Relaxed structures: Ia-3 Ho2O3(110) on F-43m GaP(110)

1 cell of Ho2O3(110) on 4 of GaP(110), with [1-11] along [1-1-1]; the film is strained by +3.5% and +3.5% in the plane and −2.8% along its normal. The learned potential PET-MAD placed the film on the substrate, for up to three pairs of terminations. DFT then relaxed up to 6 Å on each side of the interface, with the rest of the substrate held and the rest of the film rigid, and the same atoms of each slab alone.

The interface (40 Ga, 40 Ho, 60 O and 40 P atoms), relaxed in r2SCAN+rVV10:
180
Lattice="7.6854 5.4344 0 -7.6854 5.4344 0 0 0 50.4" pbc="T T F"
P -0.006 1.202 7.182
P -3.849 6.637 7.182
P -0.006 6.637 7.182
P 3.837 6.637 7.182
Ga -1.927 2.338 7.782
Ga 1.916 2.338 7.782
Ga -1.927 7.773 7.782
Ga 1.915 7.773 7.782
Ga -0.001 0.001 9.231
Ga -3.843 5.435 9.231
Ga -0.001 5.435 9.231
Ga 3.842 5.435 9.231
P -5.766 4.078 9.317
P -1.923 4.078 9.317
P 1.919 4.078 9.317
P 5.762 4.078 9.317
P -0.001 1.336 11.209
Ga -1.92 2.704 11.246
Ga 1.922 2.704 11.246
P -3.843 6.77 11.209
P -0.001 6.77 11.209
P 3.842 6.77 11.209
Ga -1.92 8.138 11.246
Ga 1.922 8.138 11.246
Ga 0 0 13.145
P -5.764 4.076 13.145
P -1.921 4.076 13.145
P 1.921 4.076 13.145
P 5.764 4.076 13.145
Ga -3.843 5.434 13.145
Ga 0 5.434 13.145
Ga 3.843 5.434 13.145
P 0 1.359 15.066
Ga -1.921 2.717 15.066
Ga 1.921 2.717 15.066
P -3.843 6.793 15.066
P 0 6.793 15.066
P 3.843 6.793 15.066
Ga -1.921 8.152 15.066
Ga 1.921 8.152 15.066
Ga 0 0 16.987
P -5.764 4.076 16.987
P -1.921 4.076 16.987
P 1.921 4.076 16.987
P 5.764 4.076 16.987
Ga -3.843 5.434 16.987
Ga 0 5.434 16.987
Ga 3.843 5.434 16.987
P 0 1.359 18.909
Ga -1.921 2.717 18.909
Ga 1.921 2.717 18.909
P -3.843 6.793 18.909
P 0 6.793 18.909
P 3.843 6.793 18.909
Ga -1.921 8.152 18.909
Ga 1.921 8.152 18.909
P -5.765 4.077 20.817
P -1.921 4.092 20.81
P 1.925 4.08 20.81
P 5.764 4.077 20.817
Ga -3.842 5.439 20.845
Ga 3.835 5.446 20.847
Ga -0.001 10.864 20.826
Ga 0.013 5.449 20.868
P -0.02 1.386 22.725
Ga -1.949 2.723 22.702
Ga 1.93 2.704 22.696
Ga -1.887 8.125 22.704
P -3.82 6.791 22.789
P 3.812 6.798 22.797
Ga 1.914 8.231 22.779
P 0.036 6.769 22.864
Ga 3.836 5.243 24.595
Ga 7.633 5.429 24.61
P -1.895 9.445 24.63
P -1.932 3.948 24.676
P 1.944 3.896 24.688
P -5.784 4.133 24.72
Ga 0.01 5.173 24.692
Ga -3.783 5.345 24.684
O -0.169 1.005 26.296
O 3.846 6.044 26.319
O -3.684 6.349 26.437
O -0.024 5.946 26.47
Ho 1.905 1.783 26.608
Ho 1.913 7.355 26.627
Ho -1.606 7.542 26.57
Ho -2.28 2.176 26.838
O -4.164 3.147 27.206
O 0.22 8.527 27.22
O 1.977 3.416 28.02
O -2.283 8.789 28.163
Ho -0.28 10.345 28.154
O -1.759 3.883 28.294
Ho -3.843 4.869 28.343
Ho 3.777 4.886 28.327
O -5.933 5.982 28.44
Ho 0.249 4.854 28.543
O 2.04 6.286 28.622
O 5.601 6.307 28.644
Ho 2.155 2.207 29.975
O -4.131 3.395 30.064
O -3.575 6.353 30.134
O -0.027 9.28 30.051
Ho -1.987 2.601 30.184
O -0.393 6.34 30.172
Ho -1.986 7.973 30.213
O 0.211 3.4 30.327
O 3.688 3.823 30.335
Ho 1.581 7.665 30.344
O -6.017 6.418 31.746
O 5.804 6.359 31.665
Ho -4.184 4.914 31.757
O 2.009 6.009 31.88
Ho -0.07 4.947 31.976
Ho -0.072 10.384 31.976
O -2.154 3.888 32.075
Ho 4.042 4.983 32.196
O -1.812 8.914 32.206
O 1.734 8.973 32.288
Ho -1.73 2.228 33.566
O -3.838 6.072 33.614
O -0.322 6.503 33.611
O 0.258 3.535 33.732
Ho 1.847 1.905 33.78
O 3.438 3.537 33.831
Ho 1.845 7.293 33.783
O -0.147 0.64 33.95
O 4.02 6.506 33.951
Ho -2.26 7.659 33.996
O 1.961 8.973 35.275
O -2.172 3.482 35.358
Ho -0.338 4.976 35.368
O -1.834 9.325 35.487
Ho -3.912 4.949 35.586
Ho 3.771 4.951 35.587
O 1.688 6.009 35.688
O -5.654 6.415 35.816
Ho 0.199 10.355 35.804
O -2.102 6.36 35.897
O 3.521 3.394 37.222
O 0.005 3.821 37.224
Ho 2.118 7.675 37.177
O 4.104 6.361 37.344
O -0.399 0.925 37.442
Ho -1.99 2.558 37.393
Ho -1.986 8.04 37.389
Ho 1.586 2.234 37.606
O -3.99 3.825 37.559
O 0.18 8.828 37.561
O -1.909 6.363 38.906
Ho 3.495 4.926 39.005
O 1.676 6.428 38.99
O -5.673 6.01 39.149
Ho -0.066 4.945 39.202
Ho -0.065 10.391 39.217
O -2.155 9.338 39.294
Ho -3.624 4.983 39.414
O -1.816 3.477 39.474
O 1.736 3.517 39.544
O -0.327 1.062 40.927
O 3.847 6.12 40.872
Ho -1.732 7.723 40.855
O 0.23 8.969 40.953
Ho 1.839 7.364 41.081
Ho 1.838 1.842 41.17
O -4.203 3.564 41.171
O -0.131 6.069 41.175
O -3.663 6.481 41.253
Ho -2.203 2.31 41.45
O 1.905 3.587 42.527
O -2.2 9.004 42.547
Ho -0.428 10.463 42.596
Ho -3.91 4.979 42.736
O -1.819 4.115 42.829
Ho 3.807 5.035 42.753
Ho 0.315 4.924 42.917
O -5.975 5.65 42.879
O 5.558 6.306 43.126
O 1.946 6.38 43.06

The strained slab of Ia-3 Ho2O3(110) alone (40 Ho and 60 O atoms), relaxed in r2SCAN+rVV10:
100
Lattice="7.6854 5.4344 0 -7.6854 5.4344 0 0 0 30.24" pbc="T T F"
O 3.741 6.02 6.813
O -0.266 1.289 6.92
Ho -1.609 7.537 6.942
O 0.192 8.816 6.987
Ho 1.853 1.757 7.117
O -3.666 6.607 7.1
Ho 1.892 7.273 7.117
O -0.151 6.07 7.186
Ho -2.35 2.067 7.264
O -4.248 3.316 7.264
O 1.944 3.459 8.366
Ho -0.314 10.366 8.414
O -2.146 8.864 8.529
Ho -3.824 4.9 8.64
O -1.814 3.827 8.662
Ho 3.757 4.881 8.692
O -5.946 5.968 8.825
Ho 0.183 4.851 8.963
O 5.511 6.307 9.049
O 2.03 6.326 9.053
Ho 2.162 2.191 10.377
O -4.144 3.38 10.403
O 0.014 9.265 10.363
O -3.574 6.343 10.518
Ho -2.001 2.588 10.568
O -0.405 6.33 10.599
Ho -1.977 7.97 10.578
O 0.202 3.358 10.733
O 3.691 3.784 10.718
Ho 1.59 7.666 10.776
O 5.816 6.338 12.043
Ho -4.172 4.893 12.135
O -6.005 6.396 12.124
O 2.021 5.987 12.258
Ho -0.058 4.926 12.354
Ho -0.06 10.362 12.354
O -2.142 3.866 12.453
Ho 4.054 4.961 12.574
O -1.801 8.893 12.584
O 1.746 8.951 12.665
Ho -1.718 2.206 13.944
O -3.826 6.051 13.992
O -0.31 6.482 13.989
O 0.27 3.513 14.109
Ho 1.859 1.883 14.158
O 3.45 3.516 14.209
Ho 1.856 7.272 14.161
O -0.136 0.618 14.327
O 4.032 6.485 14.329
Ho -2.248 7.637 14.374
O -2.16 3.46 15.736
Ho -0.326 4.955 15.746
O 1.973 8.951 15.653
O -1.822 9.304 15.865
Ho -3.9 4.927 15.964
Ho 3.783 4.929 15.965
O 1.7 5.987 16.065
O -5.642 6.393 16.194
Ho 0.211 10.333 16.182
O -2.09 6.338 16.275
O 3.533 3.372 17.599
O 0.017 3.799 17.602
Ho 2.13 7.653 17.555
O 4.116 6.339 17.721
O -0.387 0.903 17.82
Ho -1.978 2.536 17.771
Ho -1.975 8.019 17.767
O -3.978 3.803 17.937
O 0.192 8.807 17.939
Ho 1.598 2.212 17.984
O -1.897 6.341 19.284
Ho 3.507 4.905 19.383
O 1.688 6.406 19.368
O -5.661 5.988 19.527
Ho -0.054 4.923 19.58
Ho -0.053 10.369 19.594
O -2.143 9.316 19.672
Ho -3.612 4.961 19.792
O -1.804 3.455 19.851
O 1.748 3.495 19.922
Ho -1.721 7.702 21.233
O -0.315 1.04 21.305
O 3.858 6.098 21.25
O 0.242 8.947 21.331
Ho 1.85 1.821 21.548
O -4.191 3.542 21.549
Ho 1.85 7.342 21.459
O -0.119 6.047 21.553
O -3.651 6.459 21.631
Ho -2.191 2.288 21.828
O 1.917 3.565 22.905
O -2.188 8.982 22.925
Ho -0.416 10.441 22.974
Ho -3.898 4.957 23.114
Ho 3.819 5.013 23.131
O -1.807 4.093 23.207
Ho 0.327 4.903 23.295
O -5.963 5.628 23.257
O 1.958 6.358 23.438
O 5.57 6.284 23.504

The interface (40 Ga, 40 Ho, 60 O and 40 P atoms), relaxed in r2SCAN+rVV10:
180
Lattice="7.6854 5.4344 0 -7.6854 5.4344 0 0 0 50.4" pbc="T T F"
P -0.006 1.202 7.158
P -3.849 6.637 7.158
P -0.006 6.637 7.158
P 3.837 6.637 7.158
Ga -1.927 2.338 7.758
Ga 1.916 2.338 7.758
Ga -1.927 7.773 7.758
Ga 1.915 7.773 7.758
Ga -0.001 0.001 9.208
Ga -3.843 5.435 9.208
Ga -0.001 5.435 9.208
Ga 3.842 5.435 9.208
P -5.766 4.078 9.294
P -1.923 4.078 9.294
P 1.919 4.078 9.294
P 5.762 4.078 9.294
P -0.001 1.336 11.185
Ga -1.92 2.704 11.222
Ga 1.922 2.704 11.222
P -3.843 6.77 11.185
P -0.001 6.77 11.185
P 3.842 6.77 11.185
Ga -1.92 8.138 11.222
Ga 1.922 8.138 11.222
Ga 0 0 13.121
P -5.764 4.076 13.121
P -1.921 4.076 13.121
P 1.921 4.076 13.121
P 5.764 4.076 13.121
Ga -3.843 5.434 13.121
Ga 0 5.434 13.121
Ga 3.843 5.434 13.121
P 0 1.359 15.042
Ga -1.921 2.717 15.042
Ga 1.921 2.717 15.042
P -3.843 6.793 15.042
P 0 6.793 15.042
P 3.843 6.793 15.042
Ga -1.921 8.152 15.042
Ga 1.921 8.152 15.042
Ga 0 0 16.964
P -5.764 4.076 16.964
P -1.921 4.076 16.964
P 1.921 4.076 16.964
P 5.764 4.076 16.964
Ga -3.843 5.434 16.964
Ga 0 5.434 16.964
Ga 3.843 5.434 16.964
P 0 1.359 18.885
Ga -1.921 2.717 18.885
Ga 1.921 2.717 18.885
P -3.843 6.793 18.885
P 0 6.793 18.885
P 3.843 6.793 18.885
Ga -1.921 8.152 18.885
Ga 1.921 8.152 18.885
Ga -0.009 0.006 20.83
P -1.91 4.075 20.805
P 1.925 4.081 20.784
P 5.756 4.079 20.789
Ga -3.85 5.412 20.778
Ga 0.013 5.439 20.823
Ga 3.847 5.455 20.835
P 1.915 9.5 20.816
Ga -1.904 2.743 22.747
Ga 1.857 2.757 22.714
P -3.879 6.826 22.69
Ga -1.898 8.127 22.677
Ga 1.935 8.128 22.737
P -0.013 1.329 22.8
P 0.011 6.788 22.76
P 3.872 6.782 22.796
Ga -3.857 5.08 24.195
P 1.883 4.043 24.637
Ga 3.88 5.218 24.616
Ga -0.053 10.639 24.625
P -1.888 4.076 24.729
Ga 0.038 5.455 24.73
P -1.919 9.291 24.66
P 1.923 9.386 24.769
O -0.126 0.578 26.342
O 3.963 6.052 26.308
O 0.082 6.417 26.409
Ho 1.58 2.056 26.637
Ho -1.943 2.023 26.812
Ho -2.021 7.387 26.815
Ho 2.236 7.4 26.947
O 3.65 2.742 27.093
O -3.666 3.152 27.318
O -0.062 3.169 27.323
Ho 4.057 4.607 28.205
O -2.178 5.808 28.329
O -5.779 6.204 28.369
O -1.603 8.75 28.401
Ho -0.028 5.026 28.453
Ho -0.01 10.428 28.474
O 2.136 5.848 28.575
O 5.687 6.189 28.643
O 1.524 8.778 28.588
Ho -4.158 4.642 28.751
O 0.082 3.391 30.046
O 3.65 3.451 30.077
Ho -2.231 7.347 30.113
Ho 1.88 1.968 30.315
O -3.724 2.995 30.275
Ho 1.894 7.374 30.321
O -0.181 6.313 30.384
O 0.138 0.477 30.523
Ho -1.679 1.974 30.527
O -3.968 5.992 30.629
Ho 0.241 4.658 31.904
O 1.644 8.939 31.948
O -1.873 8.511 31.951
Ho -3.864 4.292 32.116
Ho 3.818 4.341 32.12
O 2.227 5.972 32.07
O 5.409 5.973 32.169
O 1.818 3.073 32.286
O -1.697 3.504 32.288
Ho -0.291 10.099 32.333
O -3.758 5.973 33.612
O -0.208 5.915 33.693
Ho 1.624 7.418 33.705
O 0.132 0.889 33.827
Ho -1.947 1.951 33.924
Ho -1.949 7.383 33.923
O -4.031 3.01 34.022
Ho 2.165 1.915 34.143
O 3.996 3.418 34.153
O -0.143 8.794 34.235
Ho -3.607 4.67 35.513
O 5.486 5.829 35.558
O 1.97 6.26 35.561
O -1.619 3.363 35.679
Ho -0.03 4.993 35.727
Ho -0.033 10.474 35.73
O 1.561 3.361 35.778
Ho 3.549 4.673 35.943
O -5.542 5.826 35.898
O -2.025 6.258 35.896
O 0.084 8.794 37.222
Ho -2.215 1.922 37.315
O -4.049 3.416 37.305
O 3.974 3.007 37.434
Ho 1.894 1.947 37.534
Ho 1.896 7.384 37.533
O -0.189 0.889 37.635
O 0.155 5.917 37.763
O 3.707 5.973 37.844
Ho -1.678 7.412 37.751
Ho 0.239 10.079 39.147
O -1.853 3.088 39.2
O 1.635 3.518 39.184
Ho -3.871 4.338 39.344
O -5.447 5.976 39.309
Ho 3.839 4.3 39.356
O -2.272 5.971 39.413
Ho -0.31 4.688 39.547
O -1.707 8.925 39.516
O 1.823 8.47 39.558
O -0.19 0.531 40.897
O 3.986 5.999 40.897
Ho 1.658 2.018 40.981
O 0.098 6.345 41.129
Ho -1.928 1.991 41.257
O 3.65 3.053 41.279
Ho -2.01 7.414 41.305
O -3.697 3.468 41.424
Ho 2.142 7.384 41.544
O -0.107 3.414 41.575
Ho 4.176 4.803 42.725
O -1.608 8.979 42.727
O -5.706 6.27 42.799
Ho -0.019 5.106 42.868
O -2.178 5.709 42.896
Ho -0.056 10.47 42.872
Ho -4.236 4.792 43.045
O 1.652 8.933 43.003
O 2.094 5.588 43.08
O 5.769 6.304 43.154

The strained slab of Ia-3 Ho2O3(110) alone (40 Ho and 60 O atoms), relaxed in r2SCAN+rVV10:
100
Lattice="7.6854 5.4344 0 -7.6854 5.4344 0 0 0 30.24" pbc="T T F"
O 3.963 6.007 6.816
O -0.128 0.515 6.884
Ho 1.501 1.957 7.041
O 0.122 6.678 7.092
Ho -1.986 1.832 7.205
O 3.641 2.766 7.15
Ho -1.942 7.345 7.22
O -3.651 3.287 7.412
O -0.072 3.283 7.44
Ho 2.263 7.275 7.363
Ho 4.034 4.567 8.478
O -2.198 5.838 8.659
O -5.748 6.232 8.745
Ho -0.017 5.054 8.751
O -1.658 8.753 8.761
Ho -0.009 10.388 8.842
O 2.157 5.815 8.992
O 1.599 8.786 8.96
Ho -4.143 4.59 9.062
O 5.668 6.177 9.051
O 0.091 3.36 10.357
O 3.638 3.395 10.427
Ho -2.249 7.331 10.485
O -3.703 2.979 10.594
Ho 1.889 1.941 10.697
O -0.189 6.299 10.741
Ho 1.887 7.359 10.684
O 0.146 0.464 10.9
Ho -1.662 1.955 10.891
O -3.955 5.951 10.977
Ho 0.24 4.641 12.257
O -1.873 8.495 12.303
O 1.643 8.922 12.301
O 2.226 5.955 12.423
Ho -3.864 4.276 12.469
Ho 3.818 4.324 12.473
O 5.409 5.956 12.521
O 1.818 3.057 12.639
O -1.697 3.488 12.641
Ho -0.291 10.082 12.686
O -0.209 5.898 14.046
O -3.759 5.957 13.965
Ho 1.624 7.402 14.057
O 0.132 0.872 14.18
Ho -1.947 1.934 14.276
Ho -1.949 7.367 14.276
O -4.032 2.994 14.375
Ho 2.164 1.898 14.496
O 3.995 3.402 14.506
O -0.143 8.777 14.587
Ho -3.608 4.654 15.866
O 5.486 5.812 15.911
O 1.969 6.243 15.914
O -1.619 3.347 16.031
O 1.561 3.344 16.131
Ho -0.03 4.976 16.08
Ho -0.033 10.457 16.083
O -2.025 6.242 16.249
Ho 3.548 4.657 16.296
O -5.543 5.809 16.251
O 0.083 8.778 17.575
Ho -2.216 1.905 17.668
O -4.05 3.4 17.658
O 3.974 2.991 17.787
Ho 1.893 1.931 17.887
Ho 1.896 7.367 17.886
O -0.189 0.873 17.987
O 0.154 5.901 18.115
Ho -1.678 7.395 18.104
O 3.706 5.956 18.197
O 1.634 3.502 19.537
Ho 0.239 10.063 19.5
O -1.853 3.072 19.553
Ho -3.871 4.321 19.696
Ho 3.839 4.283 19.709
O -5.447 5.959 19.662
O -2.273 5.954 19.766
Ho -0.311 4.671 19.9
O 1.822 8.453 19.911
O -1.707 8.908 19.869
O -0.19 0.514 21.25
Ho 1.658 2.002 21.334
O 3.986 5.982 21.25
O 0.098 6.328 21.482
Ho -1.928 1.974 21.61
O 3.65 3.036 21.632
Ho -2.011 7.397 21.658
O -3.698 3.451 21.777
O -0.107 3.398 21.928
Ho 2.142 7.368 21.897
Ho 4.176 4.786 23.078
O -1.609 8.962 23.08
Ho -0.02 5.09 23.221
O -2.179 5.692 23.249
O -5.706 6.254 23.152
Ho -0.056 10.453 23.224
Ho -4.236 4.775 23.398
O 2.094 5.572 23.433
O 1.652 8.916 23.356
O 5.769 6.288 23.507
